Relaxed surfaces of GeTe2O6 (P21/c)

Miller indices refer to the conventional cell with roughly a = 5.2 Å, b = 7.0 Å, c = 8.9 Å, beta = 124.4°. A slab's termination, or an adsorbate's site, needn't be the most stable one. Unless it was free, the lattice is the bulk crystal's, which may come from another functional.

A (011) slab with NH3 added as an adsorbate (4 Ge, 3 H, 1 N, 24 O and 8 Te atoms), relaxed in r2SCAN with the first 28 atoms held:
40
Lattice="5.2487 0 0 -0.1758 10.2605 0 0 0 26.2981" pbc="T T F"
Te 0.061 8.844 7.197
O 0.363 7.08 7.621
O 1.729 9.536 7.723
O 2.955 1.532 8.586
O 1.062 3.626 8.614
O 3.714 4.209 8.636
O 4.214 9.303 8.67
Te 2.688 6.893 9.012
Ge 0 4.953 9.335
Ge 2.536 10.083 9.335
Te 2.56 3.012 9.659
O 4.256 6.448 9.948
O 1.57 5.744 10.035
O 2.308 8.384 10.108
O 1.142 0.494 10.15
O 3.705 0.383 10.851
O 5.02 4.122 11.007
Te -0.152 9.692 11.263
Te 0.152 5.166 12.535
O 0.405 0.475 12.791
O 1.72 4.215 12.947
O 4.282 4.104 13.648
O 2.941 6.475 13.691
O 0.993 8.41 13.85
O 3.679 9.114 13.763
Te 2.864 1.585 14.139
Ge 2.712 4.775 14.463
Ge 0 9.906 14.463
Te 2.555 7.942 14.761
O 1.763 0.395 15.147
O 4.41 1.092 15.1
O 2.472 3.076 15.231
O 1.106 5.551 15.152
O 3.602 5.426 15.991
N 5.052 9.215 16.412
Te 0.082 5.145 16.717
H -0.059 8.215 16.727
H 4.162 9.55 16.771
H 0.509 9.78 16.877
O 0.24 6.778 17.479

A (011) slab with NH3 added as an adsorbate (4 Ge, 3 H, 1 N, 24 O and 8 Te atoms), relaxed in r2SCAN with the first 28 atoms held:
40
Lattice="5.2487 0 0 -0.1758 10.2605 0 0 0 26.2981" pbc="T T F"
Te 0.061 8.844 7.197
O 0.363 7.08 7.621
O 1.729 9.536 7.723
O 2.955 1.532 8.586
O 1.062 3.626 8.614
O 3.714 4.209 8.636
O 4.214 9.303 8.67
Te 2.688 6.893 9.012
Ge 0 4.953 9.335
Ge 2.536 10.083 9.335
Te 2.56 3.012 9.659
O 4.256 6.448 9.948
O 1.57 5.744 10.035
O 2.308 8.384 10.108
O 1.142 0.494 10.15
O 3.705 0.383 10.851
O 5.02 4.122 11.007
Te -0.152 9.692 11.263
Te 0.152 5.166 12.535
O 0.405 0.475 12.791
O 1.72 4.215 12.947
O 4.282 4.104 13.648
O 2.941 6.475 13.691
O 0.993 8.41 13.85
O 3.679 9.114 13.763
Te 2.864 1.585 14.139
Ge 2.712 4.775 14.463
Ge 0 9.906 14.463
Te 2.589 7.948 14.82
O 1.006 5.555 15.103
O 1.688 0.444 15.177
O 4.357 0.988 15.191
O 2.506 3.065 15.239
O 4.734 7.762 16.027
O 3.463 5.343 16.085
H 4.653 2.993 16.56
H 1.028 3.111 16.587
Te -0.087 6.01 16.586
N 0.178 3.446 17.038
H 0.176 3.115 17.995

A (011) slab (4 Ge, 24 O and 8 Te atoms), relaxed in r2SCAN with the first 28 atoms held:
36
Lattice="5.2487 0 0 -0.1758 10.2605 0 0 0 26.2981" pbc="T T F"
Te 0.061 8.844 7.197
O 0.363 7.08 7.621
O 1.729 9.536 7.723
O 2.955 1.532 8.586
O 1.062 3.626 8.614
O 3.714 4.209 8.636
O 4.214 9.303 8.67
Te 2.688 6.893 9.012
Ge 0 4.953 9.335
Ge 2.536 10.083 9.335
Te 2.56 3.012 9.659
O 4.256 6.448 9.948
O 1.57 5.744 10.035
O 2.308 8.384 10.108
O 1.142 0.494 10.15
O 3.705 0.383 10.851
O 5.02 4.122 11.007
Te -0.152 9.692 11.263
Te 0.152 5.166 12.535
O 0.405 0.475 12.791
O 1.72 4.215 12.947
O 4.282 4.104 13.648
O 2.941 6.475 13.691
O 0.993 8.41 13.85
O 3.679 9.114 13.763
Te 2.864 1.585 14.139
Ge 2.712 4.775 14.463
Ge 0 9.906 14.463
Te 2.569 7.961 14.799
O 1.035 5.557 15.131
O 1.71 0.391 15.163
O 4.362 0.972 15.185
O 2.47 3.067 15.212
O 3.519 5.32 16.077
O 4.873 7.775 16.177
Te -0.062 6.011 16.602

A (011) slab (4 Ge, 24 O and 8 Te atoms), relaxed in HSE06+D4 with the first 28 atoms held:
36
Lattice="5.2487 0 0 -0.1758 10.2605 0 0 0 26.2981" pbc="T T F"
Te 0.061 8.844 7.197
O 0.363 7.08 7.621
O 1.729 9.536 7.723
O 2.955 1.532 8.586
O 1.062 3.626 8.614
O 3.714 4.209 8.636
O 4.214 9.303 8.67
Te 2.688 6.893 9.012
Ge 0 4.953 9.335
Ge 2.536 10.083 9.335
Te 2.56 3.012 9.659
O 4.256 6.448 9.948
O 1.57 5.744 10.035
O 2.308 8.384 10.108
O 1.142 0.494 10.15
O 3.705 0.383 10.851
O 5.02 4.122 11.007
Te -0.152 9.692 11.263
Te 0.152 5.166 12.535
O 0.405 0.475 12.791
O 1.72 4.215 12.947
O 4.282 4.104 13.648
O 2.941 6.475 13.691
O 0.993 8.41 13.85
O 3.679 9.114 13.763
Te 2.864 1.585 14.139
Ge 2.712 4.775 14.463
Ge 0 9.906 14.463
Te 2.571 7.962 14.775
O 1.708 0.395 15.146
O 1.029 5.562 15.114
O 4.353 0.962 15.172
O 2.473 3.065 15.2
O 3.523 5.316 16.061
O 4.845 7.774 16.131
Te -0.071 6.026 16.562

A (011) slab with NH3 added as an adsorbate (4 Ge, 3 H, 1 N, 24 O and 8 Te atoms), relaxed in HSE06+D4 with the first 28 atoms held:
40
Lattice="5.2487 0 0 -0.1758 10.2605 0 0 0 26.2981" pbc="T T F"
Te 0.061 8.844 7.197
O 0.363 7.08 7.621
O 1.729 9.536 7.723
O 2.955 1.532 8.586
O 1.062 3.626 8.614
O 3.714 4.209 8.636
O 4.214 9.303 8.67
Te 2.688 6.893 9.012
Ge 0 4.953 9.335
Ge 2.536 10.083 9.335
Te 2.56 3.012 9.659
O 4.256 6.448 9.948
O 1.57 5.744 10.035
O 2.308 8.384 10.108
O 1.142 0.494 10.15
O 3.705 0.383 10.851
O 5.02 4.122 11.007
Te -0.152 9.692 11.263
Te 0.152 5.166 12.535
O 0.405 0.475 12.791
O 1.72 4.215 12.947
O 4.282 4.104 13.648
O 2.941 6.475 13.691
O 0.993 8.41 13.85
O 3.679 9.114 13.763
Te 2.864 1.585 14.139
Ge 2.712 4.775 14.463
Ge 0 9.906 14.463
Te 2.555 7.944 14.738
O 1.762 0.4 15.131
O 4.403 1.09 15.086
O 1.1 5.552 15.131
O 2.473 3.075 15.218
O 3.601 5.419 15.979
N 5.051 9.229 16.388
Te 0.081 5.172 16.684
H -0.066 8.225 16.705
H 4.164 9.576 16.737
H 0.508 9.788 16.858
O 0.234 6.808 17.423
